Relaxed structures from a DFT study of Cl on Te's site in free-standing monolayer GaTe

They can include metastable forms and reference structures, such as a clean host or a free molecule. Learned potentials proposed many of the starting structures, and made any amorphous part.

A slab (ClGa72Te71, charge +2, net moment 1 μB), relaxed in r2SCAN+rVV10:
144
Lattice="24.3866 0 0 -12.1933 21.1194 0 0 0 21" pbc="T T F"
Te 0 2.344 7.953
Te 4.091 2.339 8.013
Te 20.297 2.339 8.014
Te -2.039 5.891 8.013
Te 2.04 5.892 8.013
Te -10.143 19.926 8.012
Te 10.143 19.926 8.013
Te 8.13 2.352 8.067
Te 12.194 2.354 8.074
Te 16.257 2.351 8.068
Te 6.099 5.868 8.071
Te 10.158 5.86 8.094
Te 14.229 5.86 8.094
Te 18.288 5.867 8.072
Te -4.069 9.384 8.069
Te 0 9.394 8.051
Te 4.069 9.384 8.069
Te 8.122 9.386 8.098
Te 12.194 9.385 8.132
Te 16.265 9.386 8.097
Te -6.102 12.902 8.075
Te -2.04 12.898 8.092
Te 2.042 12.898 8.091
Te 6.102 12.902 8.075
Te 10.158 12.912 8.1
Te 14.229 12.911 8.099
Te -8.133 16.422 8.069
Te -4.075 16.42 8.093
Te 0.001 16.424 8.133
Te 4.076 16.42 8.092
Te 8.133 16.422 8.069
Te 12.193 16.424 8.074
Te -6.089 19.941 8.051
Te 6.09 19.941 8.052
Te -2.034 19.957 8.095
Te 2.035 19.956 8.095
Ga 0.001 -0.002 9.182
Ga -2.028 3.517 9.177
Ga 2.029 3.517 9.177
Ga 8.114 0.011 9.33
Ga 12.194 0.017 9.341
Ga 16.273 0.011 9.331
Ga 6.096 3.52 9.322
Ga 10.16 3.511 9.347
Ga 14.227 3.511 9.347
Ga 18.291 3.52 9.322
Ga -4.064 7.038 9.322
Ga 0.001 7.043 9.285
Ga 4.065 7.038 9.322
Ga 8.125 7.035 9.344
Ga 12.194 7.021 9.348
Ga 16.262 7.036 9.344
Ga -2.034 10.542 9.331
Ga 2.035 10.542 9.332
Ga -6.087 10.563 9.348
Ga 6.087 10.563 9.349
Ga 10.147 10.567 9.348
Ga 14.24 10.567 9.348
Ga -8.12 14.085 9.349
Ga -4.077 14.069 9.342
Ga 0.001 14.054 9.334
Ga 4.078 14.07 9.343
Ga 8.12 14.085 9.349
Ga 12.194 14.085 9.345
Ga -10.161 17.6 9.325
Ga -6.112 17.605 9.331
Ga -2.052 17.609 9.333
Ga 2.053 17.609 9.334
Ga 6.113 17.604 9.332
Ga 10.161 17.6 9.325
Ga -8.126 21.116 9.285
Ga 8.126 21.116 9.286
Ga 2.141 3.582 11.602
Ga 22.243 3.583 11.601
Ga 12.194 21.005 11.606
Ga 0 7.041 11.708
Ga -8.127 21.116 11.708
Ga 8.128 21.116 11.71
Ga 8.109 0.012 11.758
Ga 12.194 0.018 11.771
Ga 16.278 0.012 11.759
Ga 6.084 3.525 11.752
Ga 10.153 3.511 11.774
Ga 14.234 3.511 11.774
Ga 18.303 3.525 11.752
Ga 4.062 7.024 11.753
Ga 8.122 7.034 11.774
Ga 12.193 7.02 11.783
Ga 16.264 7.034 11.774
Ga 20.325 7.024 11.753
Ga -2.032 10.537 11.759
Ga 2.033 10.537 11.759
Ga -6.084 10.557 11.775
Ga 6.084 10.557 11.775
Ga 10.146 10.567 11.784
Ga 14.241 10.568 11.784
Ga -8.123 14.092 11.775
Ga -4.078 14.069 11.771
Ga 0.001 14.052 11.773
Ga 4.078 14.07 11.771
Ga 8.123 14.092 11.776
Ga 12.194 14.089 11.775
Ga -6.116 17.609 11.759
Ga -2.053 17.61 11.773
Ga 2.055 17.61 11.773
Ga 6.116 17.608 11.76
Ga 10.172 17.612 11.755
Ga 14.215 17.612 11.755
Cl 0 2.344 12.4
Te 4.001 2.337 12.991
Te 8.101 2.348 13.032
Te 16.286 2.348 13.032
Te 20.386 2.337 12.992
Te 12.193 2.35 13.045
Te -1.99 5.814 12.993
Te 1.991 5.814 12.992
Te 6.081 5.857 13.027
Te 10.152 5.857 13.031
Te 14.235 5.857 13.031
Te 18.306 5.857 13.026
Te -4.05 9.36 13.033
Te 0.001 9.356 13.015
Te 4.051 9.36 13.033
Te 8.117 9.382 13.029
Te 12.194 9.385 13.001
Te 16.27 9.382 13.029
Te -6.099 12.904 13.046
Te -2.038 12.888 13.014
Te 2.039 12.888 13.014
Te 6.099 12.904 13.047
Te 10.159 12.918 13.028
Te 14.229 12.918 13.028
Te -4.082 16.428 13.012
Te 0.001 16.424 12.975
Te 4.082 16.428 13.013
Te 12.194 16.445 13.027
Te -8.144 16.451 13.033
Te 8.144 16.45 13.034
Te -10.185 20.009 12.994
Te -6.121 19.96 13.013
Te -2.043 19.959 13.008
Te 2.044 19.959 13.009
Te 6.122 19.96 13.014
Te 10.186 20.009 12.995

A slab (ClGa72Te71, charge +1), relaxed in r2SCAN+rVV10:
144
Lattice="24.3866 0 0 -12.1933 21.1194 0 0 0 21" pbc="T T F"
Te 0 2.344 7.956
Te 4.095 2.338 8.014
Te 20.293 2.338 8.015
Te -2.04 5.894 8.016
Te 2.041 5.894 8.015
Te -10.141 19.923 8.014
Te 10.141 19.923 8.014
Te 8.137 2.347 8.077
Te 12.194 2.348 8.088
Te 16.251 2.347 8.077
Te 6.106 5.871 8.074
Te 10.165 5.868 8.089
Te 14.222 5.867 8.088
Te 18.281 5.871 8.075
Te -4.069 9.39 8.079
Te 0 9.404 8.054
Te 4.07 9.39 8.079
Te 8.132 9.388 8.089
Te 12.194 9.386 8.095
Te 16.255 9.388 8.089
Te -6.098 12.904 8.088
Te -2.033 12.909 8.078
Te 2.034 12.909 8.078
Te 6.099 12.904 8.089
Te 10.161 12.902 8.089
Te 14.226 12.902 8.089
Te -8.127 16.418 8.079
Te -4.061 16.421 8.077
Te 0 16.425 8.08
Te 4.062 16.421 8.078
Te 8.127 16.418 8.079
Te 12.194 16.415 8.075
Te -6.08 19.935 8.053
Te -2.027 19.944 8.077
Te 2.028 19.944 8.077
Te 6.081 19.935 8.054
Ga -2.032 3.518 9.175
Ga 2.033 3.518 9.176
Ga -12.193 21.115 9.179
Ga 12.194 -0.001 9.344
Ga 6.104 3.522 9.32
Ga 10.165 3.523 9.348
Ga 14.222 3.523 9.348
Ga 18.284 3.522 9.32
Ga 4.071 7.042 9.321
Ga 8.137 7.044 9.347
Ga 16.249 7.044 9.347
Ga 20.317 7.042 9.321
Ga 0 7.053 9.282
Ga -2.033 10.565 9.332
Ga 2.034 10.565 9.332
Ga 6.102 10.56 9.349
Ga 18.285 10.56 9.349
Ga -4.064 14.078 9.344
Ga 0 14.079 9.341
Ga 4.065 14.078 9.345
Ga 8.131 14.073 9.349
Ga 12.194 14.07 9.347
Ga 16.257 14.074 9.349
Ga -6.092 17.594 9.331
Ga -2.031 17.598 9.341
Ga 2.032 17.598 9.341
Ga 6.092 17.594 9.332
Ga 10.161 17.591 9.322
Ga 14.226 17.592 9.322
Ga -8.117 21.11 9.281
Ga -4.058 21.116 9.331
Ga 4.058 21.116 9.331
Ga 8.117 21.11 9.281
Ga 12.194 7.041 9.355
Ga 10.163 10.558 9.355
Ga 14.224 10.558 9.355
Ga 2.145 3.581 11.6
Ga 22.241 3.583 11.6
Ga 12.194 21.002 11.604
Ga 6.092 3.527 11.75
Ga 18.295 3.527 11.75
Ga 0 7.051 11.706
Ga -8.117 21.111 11.706
Ga 8.119 21.111 11.706
Ga 12.194 -0.001 11.77
Ga 10.159 3.523 11.775
Ga 14.228 3.523 11.775
Ga 4.068 7.028 11.751
Ga 8.135 7.042 11.774
Ga 12.194 7.04 11.782
Ga 16.252 7.043 11.774
Ga 20.319 7.029 11.751
Ga -2.031 10.56 11.758
Ga 2.032 10.56 11.758
Ga 6.099 10.555 11.776
Ga 10.162 10.559 11.782
Ga 14.225 10.559 11.782
Ga 18.288 10.555 11.776
Ga -4.064 14.078 11.771
Ga 0 14.078 11.768
Ga 4.065 14.078 11.771
Ga 8.134 14.08 11.776
Ga 12.194 14.073 11.774
Ga 16.254 14.08 11.776
Ga -6.095 17.598 11.757
Ga -2.032 17.598 11.767
Ga 2.033 17.598 11.767
Ga 6.095 17.598 11.758
Ga 10.171 17.603 11.752
Ga 14.216 17.603 11.752
Ga -4.063 21.117 11.757
Ga 4.064 21.117 11.757
Cl 0 2.342 12.397
Te 4.006 2.334 12.984
Te 8.107 2.343 13.022
Te 12.194 2.344 13.034
Te 16.281 2.343 13.022
Te 20.381 2.335 12.985
Te -1.991 5.817 12.985
Te 1.992 5.816 12.985
Te 6.087 5.859 13.022
Te 10.158 5.864 13.041
Te 14.229 5.864 13.041
Te 18.3 5.86 13.021
Te -4.051 9.366 13.022
Te 0 9.365 13.009
Te 4.051 9.366 13.022
Te 8.127 9.383 13.041
Te 12.194 9.386 13.044
Te 16.261 9.383 13.041
Te -6.095 12.906 13.035
Te -2.031 12.899 13.028
Te 2.031 12.899 13.029
Te 6.096 12.906 13.035
Te 10.162 12.91 13.041
Te 14.225 12.91 13.041
Te -8.138 16.447 13.022
Te -4.069 16.429 13.028
Te 0 16.425 13.029
Te 4.069 16.429 13.028
Te 8.139 16.447 13.022
Te 12.194 16.438 13.022
Te -2.037 19.947 13.027
Te 2.038 19.947 13.028
Te -10.182 20.005 12.984
Te -6.113 19.955 13.008
Te 6.114 19.955 13.008
Te 10.183 20.006 12.985

A slab (ClGa72Te71, net moment 1 μB), relaxed in r2SCAN+rVV10:
144
Lattice="24.3866 0 0 -12.1933 21.1194 0 0 0 21" pbc="T T F"
Te 0.001 2.365 7.944
Te -10.13 19.912 7.941
Te 10.131 19.913 7.94
Te 4.073 2.339 8.032
Te 20.315 2.34 8.035
Te -2.036 5.898 8.007
Te 2.038 5.898 8.004
Te 0 9.409 8.043
Te 8.127 2.345 8.073
Te 12.194 2.345 8.084
Te 16.261 2.345 8.074
Te 6.101 5.865 8.064
Te 10.163 5.861 8.08
Te 14.225 5.861 8.08
Te 18.287 5.865 8.065
Te -4.069 9.393 8.061
Te 4.07 9.393 8.06
Te 8.133 9.384 8.077
Te 12.194 9.381 8.085
Te 16.255 9.384 8.078
Te -6.1 12.905 8.075
Te -2.036 12.916 8.065
Te 2.036 12.916 8.065
Te 6.101 12.905 8.075
Te 10.164 12.902 8.085
Te 14.223 12.902 8.085
Te -8.146 16.422 8.1
Te -4.068 16.426 8.073
Te 0 16.429 8.069
Te 4.069 16.426 8.072
Te 8.146 16.421 8.098
Te 12.194 16.424 8.109
Te -6.088 19.936 8.064
Te -2.03 19.945 8.068
Te 2.031 19.945 8.069
Te 6.089 19.936 8.064
Ga -2.008 3.529 9.201
Ga 2.012 3.53 9.199
Ga 12.194 21.1 9.179
Ga 6.087 3.516 9.318
Ga 10.157 3.515 9.339
Ga 14.23 3.515 9.34
Ga 18.3 3.516 9.319
Ga -4.063 7.043 9.307
Ga 4.064 7.043 9.305
Ga 8.13 7.037 9.332
Ga 12.194 7.035 9.341
Ga 16.257 7.037 9.334
Ga 0.001 7.055 9.276
Ga -6.099 10.561 9.331
Ga -2.035 10.568 9.315
Ga 2.036 10.569 9.314
Ga 6.099 10.561 9.331
Ga 10.163 10.558 9.343
Ga 14.225 10.558 9.343
Ga -4.069 14.082 9.332
Ga 0 14.083 9.325
Ga 4.07 14.082 9.332
Ga 8.132 14.076 9.345
Ga 16.256 14.076 9.345
Ga -6.106 17.59 9.334
Ga -2.035 17.599 9.329
Ga 2.035 17.599 9.329
Ga 6.107 17.59 9.335
Ga -8.159 21.093 9.274
Ga -4.065 21.113 9.327
Ga 0 21.112 9.335
Ga 4.066 21.112 9.328
Ga 8.16 21.092 9.275
Ga 12.193 14.073 9.353
Ga -10.187 17.652 9.357
Ga 10.186 17.65 9.352
Ga 12.194 20.081 11.363
Ga -2.032 3.584 11.626
Ga 2.027 3.582 11.624
Ga 6.052 3.514 11.746
Ga 18.334 3.514 11.747
Ga -4.059 7.032 11.735
Ga 4.058 7.032 11.733
Ga 0 7.064 11.703
Ga -2.034 10.567 11.741
Ga 2.034 10.567 11.74
Ga -8.176 21.09 11.703
Ga 8.176 21.089 11.704
Ga 10.146 3.513 11.766
Ga 14.241 3.513 11.767
Ga 8.125 7.032 11.759
Ga 12.193 7.03 11.768
Ga 16.262 7.032 11.76
Ga -6.091 10.549 11.757
Ga 6.091 10.549 11.756
Ga 10.161 10.553 11.769
Ga 14.226 10.554 11.77
Ga -8.121 14.062 11.769
Ga -4.068 14.082 11.759
Ga 0 14.082 11.751
Ga 4.069 14.082 11.759
Ga 8.122 14.063 11.77
Ga 12.193 14.071 11.778
Ga -10.148 17.615 11.791
Ga -6.103 17.593 11.76
Ga -2.034 17.599 11.755
Ga 2.034 17.599 11.756
Ga 6.104 17.592 11.761
Ga 10.15 17.616 11.788
Ga -4.073 21.111 11.751
Ga 0 21.112 11.761
Ga 4.073 21.111 11.752
Cl -0.001 2.553 12.458
Te 3.959 2.335 12.955
Te 8.09 2.341 13.01
Te 12.193 2.341 13.018
Te 16.296 2.341 13.011
Te 20.427 2.334 12.956
Te -2 5.854 12.979
Te 2.001 5.854 12.977
Te 6.077 5.857 13.006
Te 10.154 5.859 13.024
Te 14.233 5.859 13.024
Te 18.31 5.857 13.008
Te -4.049 9.369 13.004
Te 0 9.387 12.991
Te 4.05 9.369 13.003
Te 8.121 9.375 13.02
Te 12.193 9.375 13.027
Te 16.266 9.376 13.021
Te -6.085 12.887 13.024
Te -2.031 12.905 13.01
Te 2.031 12.905 13.01
Te 6.086 12.887 13.023
Te 10.157 12.895 13.034
Te 14.229 12.895 13.034
Te -8.105 16.395 13.033
Te -4.063 16.43 13.018
Te 0 16.427 13.013
Te 4.063 16.429 13.018
Te 8.107 16.395 13.032
Te 12.193 16.425 13.02
Te -2.038 19.946 13.018
Te 2.038 19.946 13.018
Te -6.124 19.96 12.989
Te 6.124 19.959 12.99
Te -10.15 19.966 13.06
Te 10.15 19.965 13.06

A slab (ClGa72Te71, net moment 1 μB), relaxed in r2SCAN+rVV10:
144
Lattice="24.3866 0 0 -12.1933 21.1194 0 0 0 21" pbc="T T F"
Te 4.133 2.319 7.956
Te 2.041 5.939 7.951
Te 8.156 2.349 8.067
Te 12.208 2.346 8.075
Te 16.265 2.345 8.085
Te 20.327 2.339 8.089
Te 0.063 2.385 8.053
Te -2.028 5.854 8.105
Te 6.107 5.873 8.056
Te 10.177 5.873 8.069
Te 14.237 5.87 8.09
Te 18.299 5.868 8.102
Te -4.061 9.375 8.111
Te -0.005 9.387 8.081
Te 4.08 9.407 8.065
Te 8.142 9.398 8.067
Te 12.207 9.395 8.089
Te 16.266 9.39 8.103
Te -6.098 12.907 8.114
Te -2.039 12.905 8.093
Te 2.028 12.908 8.08
Te 6.103 12.919 8.073
Te 10.171 12.916 8.089
Te 14.232 12.914 8.104
Te -8.138 16.438 8.115
Te -4.07 16.423 8.095
Te -0.007 16.423 8.089
Te 4.059 16.424 8.083
Te 8.131 16.434 8.083
Te 12.2 16.436 8.101
Te -6.1 19.943 8.085
Te -2.034 19.943 8.083
Te 2.026 19.944 8.084
Te 6.087 19.942 8.084
Te -10.17 19.961 8.108
Te 10.157 19.955 8.086
Ga 4.074 0.041 9.326
Ga 8.128 0.007 9.334
Ga 12.189 0.003 9.341
Ga 16.249 -0.002 9.343
Ga -0.008 0.061 9.304
Ga -1.983 3.485 9.301
Ga 6.098 3.514 9.297
Ga 10.178 3.526 9.332
Ga 14.231 3.521 9.343
Ga 18.293 3.519 9.349
Ga 2.17 3.6 9.254
Ga 0.038 7.029 9.319
Ga 4.057 7.042 9.294
Ga 8.137 7.046 9.32
Ga 12.199 7.045 9.342
Ga 2.038 10.557 9.33
Ga 6.109 10.57 9.33
Ga 10.168 10.564 9.341
Ga -0.002 14.076 9.347
Ga 4.064 14.075 9.339
Ga 8.131 14.085 9.341
Ga -2.036 17.6 9.349
Ga 2.027 17.597 9.344
Ga 6.091 17.594 9.342
Ga 10.161 17.604 9.347
Ga 8.116 21.111 9.343
Ga -4.054 7.029 9.37
Ga 16.263 7.042 9.358
Ga -6.09 10.557 9.369
Ga -2.025 10.56 9.355
Ga 14.232 10.565 9.358
Ga -8.129 14.089 9.37
Ga -4.061 14.082 9.362
Ga 12.197 14.086 9.358
Ga -10.167 17.619 9.371
Ga -6.093 17.607 9.358
Ga 2.069 3.528 11.692
Ga 6.088 3.519 11.728
Ga 22.243 3.475 11.726
Ga 0.051 7.006 11.749
Ga 4.054 7.025 11.725
Ga 8.137 7.046 11.746
Ga 12.097 21.063 11.73
Ga 8.121 0.013 11.761
Ga 12.181 0.003 11.768
Ga 4.063 0.062 11.756
Ga 10.171 3.523 11.758
Ga 14.218 3.519 11.769
Ga 18.26 3.514 11.775
Ga -4.042 7 11.798
Ga 12.196 7.044 11.768
Ga 16.263 7.04 11.785
Ga -6.086 10.55 11.796
Ga -2.02 10.548 11.78
Ga 2.039 10.546 11.756
Ga 6.103 10.564 11.755
Ga 10.166 10.562 11.767
Ga 14.231 10.565 11.785
Ga -8.134 14.097 11.797
Ga -4.061 14.081 11.788
Ga -0.002 14.072 11.774
Ga 4.06 14.067 11.766
Ga 8.123 14.073 11.767
Ga 12.196 14.087 11.784
Ga -10.185 17.646 11.799
Ga -6.1 17.615 11.783
Ga -2.04 17.601 11.776
Ga 2.022 17.594 11.77
Ga 6.08 17.585 11.768
Ga 10.142 17.578 11.774
Ga 4.043 21.113 11.769
Ga 8.09 21.097 11.77
Cl -0.443 2.094 12.805
Te 12.193 2.348 13.031
Te 16.239 2.339 13.034
Te 20.278 2.321 13.044
Te 4.08 2.381 13.033
Te 8.132 2.363 13.002
Te -1.972 5.786 13.019
Te 2.063 5.851 13.025
Te 6.098 5.868 12.979
Te 10.162 5.871 13.018
Te 14.225 5.865 13.032
Te 18.293 5.853 13.047
Te -4.044 9.359 13.045
Te 0.012 9.356 13.015
Te 4.077 9.376 12.996
Te 8.133 9.387 13.017
Te 12.195 9.389 13.032
Te 16.261 9.384 13.048
Te -6.095 12.909 13.047
Te -2.029 12.897 13.041
Te 2.03 12.891 13.024
Te 6.096 12.904 13.028
Te 10.159 12.909 13.03
Te 14.224 12.912 13.049
Te -4.07 16.432 13.044
Te -0.007 16.421 13.031
Te 4.052 16.414 13.027
Te 8.112 16.415 13.032
Te 12.183 16.438 13.047
Te -8.144 16.46 13.047
Te 2.016 19.941 13.029
Te 6.067 19.929 13.033
Te 10.117 19.921 13.042
Te -10.202 20.045 13.021
Te -6.115 19.97 13.02
Te -2.046 19.952 13.026

A slab (ClGa72Te71, net moment 1 μB), relaxed in r2SCAN+rVV10:
144
Lattice="24.3866 0 0 -12.1933 21.1194 0 0 0 21" pbc="T T F"
Te -0.001 2.347 8.008
Te 4.091 2.337 7.984
Te 20.295 2.336 7.983
Te -2.037 5.894 7.983
Te 2.038 5.893 7.985
Te 0 9.391 8.046
Te -10.141 19.927 7.985
Te -6.091 19.942 8.046
Te 6.093 19.943 8.048
Te 10.142 19.928 7.988
Te 8.134 2.348 8.062
Te 12.193 2.349 8.06
Te 16.253 2.348 8.063
Te 6.1 5.868 8.052
Te 10.164 5.867 8.062
Te 14.223 5.867 8.062
Te 18.287 5.868 8.052
Te -4.068 9.39 8.063
Te 4.068 9.389 8.064
Te 8.131 9.388 8.063
Te 12.193 9.386 8.069
Te 16.255 9.388 8.062
Te -6.099 12.905 8.062
Te -2.032 12.908 8.058
Te 2.033 12.908 8.059
Te 6.1 12.905 8.063
Te 10.161 12.904 8.064
Te 14.226 12.904 8.064
Te -8.129 16.422 8.065
Te -4.062 16.423 8.059
Te 0 16.426 8.065
Te 4.063 16.424 8.059
Te 8.129 16.422 8.065
Te 12.193 16.423 8.055
Te -2.029 19.945 8.059
Te 2.03 19.945 8.059
Ga 2.057 3.532 9.196
Ga 22.328 3.534 9.197
Ga 12.194 21.092 9.199
Ga 4.058 0.003 9.281
Ga 12.194 0.003 9.324
Ga 20.33 0.004 9.283
Ga 6.089 3.518 9.3
Ga 10.165 3.523 9.325
Ga 14.222 3.523 9.325
Ga 18.299 3.517 9.3
Ga -4.058 7.033 9.299
Ga 0 7.031 9.281
Ga 4.058 7.033 9.301
Ga 8.131 7.041 9.322
Ga 12.194 7.039 9.326
Ga 16.256 7.041 9.322
Ga -2.03 10.561 9.313
Ga 2.03 10.561 9.314
Ga 6.102 10.561 9.326
Ga 10.161 10.56 9.326
Ga 14.226 10.559 9.327
Ga 18.285 10.561 9.326
Ga -4.066 14.077 9.324
Ga 0 14.078 9.322
Ga 4.066 14.078 9.324
Ga 8.13 14.075 9.327
Ga 12.193 14.077 9.325
Ga 16.257 14.075 9.327
Ga -10.164 17.607 9.304
Ga -6.093 17.599 9.314
Ga -2.033 17.599 9.322
Ga 2.034 17.6 9.322
Ga 6.094 17.6 9.316
Ga 10.164 17.608 9.305
Ga -4.063 21.116 9.313
Ga 4.064 21.117 9.314
Ga 2.135 3.573 11.621
Ga 22.254 3.576 11.623
Ga 12.197 21.006 11.624
Ga 4.057 0.004 11.716
Ga 20.331 0.006 11.718
Ga 6.08 3.514 11.731
Ga 18.308 3.514 11.73
Ga -4.05 7.025 11.73
Ga -0.001 7.027 11.716
Ga 4.05 7.024 11.731
Ga -2.029 10.557 11.739
Ga 2.029 10.557 11.739
Ga 0 14.076 11.749
Ga -10.165 17.619 11.735
Ga -6.095 17.601 11.74
Ga -2.034 17.6 11.749
Ga 2.035 17.601 11.749
Ga 6.096 17.602 11.741
Ga 10.167 17.621 11.735
Ga -4.066 21.117 11.739
Ga 4.067 21.117 11.74
Ga 12.194 0.001 11.753
Ga 10.162 3.518 11.752
Ga 14.225 3.518 11.752
Ga 8.126 7.038 11.751
Ga 12.194 7.038 11.752
Ga 16.261 7.038 11.751
Ga -6.096 10.561 11.753
Ga 6.096 10.56 11.753
Ga 10.16 10.56 11.753
Ga 14.227 10.56 11.753
Ga -8.128 14.08 11.754
Ga -4.065 14.078 11.753
Ga 4.065 14.079 11.753
Ga 8.129 14.08 11.754
Ga 12.194 14.083 11.753
Cl 0.009 2.339 12.399
Te 8.114 2.345 12.993
Te 12.193 2.348 13.017
Te 16.273 2.346 12.993
Te 4.022 2.352 12.993
Te 20.366 2.354 12.995
Te -2.016 5.822 12.992
Te 2.015 5.819 12.991
Te 6.079 5.856 12.992
Te 10.16 5.865 13.011
Te 14.227 5.865 13.012
Te 18.308 5.856 12.992
Te -4.056 9.373 12.992
Te 0 9.37 12.991
Te 4.056 9.372 12.992
Te 8.127 9.386 13.013
Te 12.193 9.386 13.01
Te 16.259 9.386 13.013
Te -6.098 12.906 13.017
Te -2.029 12.897 13.008
Te 2.03 12.898 13.008
Te 6.098 12.906 13.017
Te 10.161 12.908 13.014
Te 14.226 12.908 13.013
Te -8.135 16.44 12.995
Te -4.069 16.43 13.009
Te 0 16.425 13.003
Te 4.069 16.431 13.009
Te 8.136 16.441 12.996
Te 12.194 16.447 12.996
Te -2.039 19.948 13.008
Te 2.04 19.948 13.008
Te -10.187 19.983 12.996
Te -6.108 19.952 12.991
Te 6.109 19.953 12.993
Te 10.191 19.986 12.996

A slab (ClGa72Te71, net moment 1 μB), relaxed in r2SCAN+rVV10:
144
Lattice="24.3866 0 0 -12.1933 21.1194 0 0 0 21" pbc="T T F"
Te 4.086 2.336 7.999
Te 20.287 2.334 7.979
Te -0.014 2.352 8.02
Te -2.039 5.902 7.978
Te 2.032 5.885 8.009
Te -10.141 19.931 7.995
Te 10.145 19.934 8.005
Te 8.131 2.346 8.067
Te 12.19 2.348 8.065
Te 16.25 2.349 8.065
Te 6.095 5.866 8.066
Te 10.159 5.867 8.071
Te 14.219 5.868 8.065
Te 18.285 5.867 8.058
Te -4.071 9.389 8.067
Te -0.001 9.387 8.057
Te 4.066 9.383 8.077
Te 8.127 9.386 8.072
Te 12.189 9.386 8.073
Te 16.252 9.387 8.063
Te -6.1 12.905 8.061
Te -2.032 12.906 8.063
Te 2.034 12.907 8.065
Te 6.098 12.902 8.074
Te 10.158 12.904 8.07
Te 14.223 12.904 8.067
Te -8.128 16.421 8.064
Te -4.061 16.421 8.06
Te 0.003 16.423 8.069
Te 4.064 16.423 8.066
Te 8.129 16.423 8.073
Te 12.191 16.424 8.06
Te -6.088 19.94 8.051
Te -2.027 19.944 8.062
Te 2.032 19.944 8.064
Te 6.094 19.946 8.055
Ga 2.046 3.522 9.213
Ga 22.308 3.546 9.214
Ga 12.197 21.101 9.212
Ga 4.062 0 9.287
Ga 12.195 0.002 9.327
Ga 16.258 0 9.319
Ga 20.327 0.013 9.291
Ga 6.088 3.514 9.311
Ga 10.162 3.521 9.33
Ga 14.22 3.523 9.329
Ga 18.297 3.515 9.304
Ga -4.057 7.031 9.303
Ga -0.012 7.027 9.293
Ga 4.053 7.028 9.317
Ga 8.127 7.04 9.332
Ga 12.191 7.039 9.33
Ga 16.252 7.041 9.325
Ga -2.033 10.558 9.319
Ga 2.027 10.56 9.324
Ga 6.098 10.558 9.337
Ga 10.158 10.559 9.333
Ga 14.224 10.559 9.328
Ga 18.282 10.561 9.327
Ga -4.067 14.075 9.325
Ga 0 14.076 9.326
Ga 4.065 14.078 9.332
Ga 8.129 14.076 9.334
Ga 12.192 14.078 9.327
Ga 16.257 14.074 9.325
Ga -10.162 17.607 9.306
Ga -6.092 17.596 9.315
Ga -2.032 17.597 9.324
Ga 2.034 17.599 9.326
Ga 6.093 17.603 9.322
Ga 10.164 17.61 9.312
Ga -4.06 21.115 9.318
Ga 2.132 3.549 11.635
Ga 22.265 3.583 11.645
Ga 12.223 21.008 11.634
Ga 16.263 0.002 11.745
Ga 20.335 0.021 11.725
Ga 6.086 3.509 11.742
Ga 18.309 3.514 11.734
Ga -4.054 7.025 11.733
Ga -0.014 7.025 11.728
Ga 4.044 7.012 11.747
Ga -2.034 10.555 11.744
Ga 2.028 10.556 11.749
Ga -10.157 17.611 11.737
Ga -6.092 17.597 11.741
Ga 6.099 17.609 11.748
Ga 10.173 17.628 11.742
Ga -8.127 21.115 11.72
Ga -4.06 21.114 11.743
Ga 12.196 0.001 11.756
Ga 10.161 3.517 11.756
Ga 14.222 3.519 11.756
Ga 8.123 7.037 11.76
Ga 12.191 7.038 11.757
Ga 16.256 7.04 11.753
Ga -6.1 10.563 11.754
Ga 6.093 10.555 11.763
Ga 10.158 10.56 11.76
Ga 14.225 10.559 11.755
Ga -8.126 14.078 11.752
Ga -4.066 14.075 11.754
Ga 0 14.073 11.753
Ga 4.064 14.081 11.76
Ga 8.129 14.083 11.761
Ga 12.193 14.083 11.755
Ga -2.032 17.598 11.751
Ga 2.036 17.6 11.753
Cl 0.101 2.284 12.436
Te 4.028 2.341 13
Te 8.12 2.34 13.003
Te 12.19 2.346 13.02
Te 16.27 2.348 12.997
Te 20.36 2.362 13.006
Te -2.029 5.838 13.013
Te 2 5.805 12.998
Te 6.079 5.851 13.005
Te 10.158 5.863 13.017
Te 14.224 5.866 13.016
Te 18.301 5.857 12.992
Te -4.063 9.373 12.995
Te -0.004 9.37 12.998
Te 4.052 9.364 13.004
Te 8.126 9.384 13.022
Te 12.192 9.386 13.014
Te 16.256 9.386 13.015
Te -6.1 12.907 13.019
Te -2.032 12.896 13.011
Te 2.03 12.899 13.016
Te 6.096 12.905 13.021
Te 10.161 12.909 13.018
Te 14.226 12.908 13.013
Te -8.129 16.433 12.998
Te -4.067 16.427 13.01
Te 0.002 16.423 13.007
Te 4.072 16.434 13.014
Te 8.141 16.446 13
Te 12.197 16.446 12.999
Te -6.099 19.946 12.995
Te -2.034 19.944 13.011
Te 2.042 19.948 13.011
Te -10.171 19.971 13.002
Te 6.114 19.961 12.997
Te 10.199 20 12.997
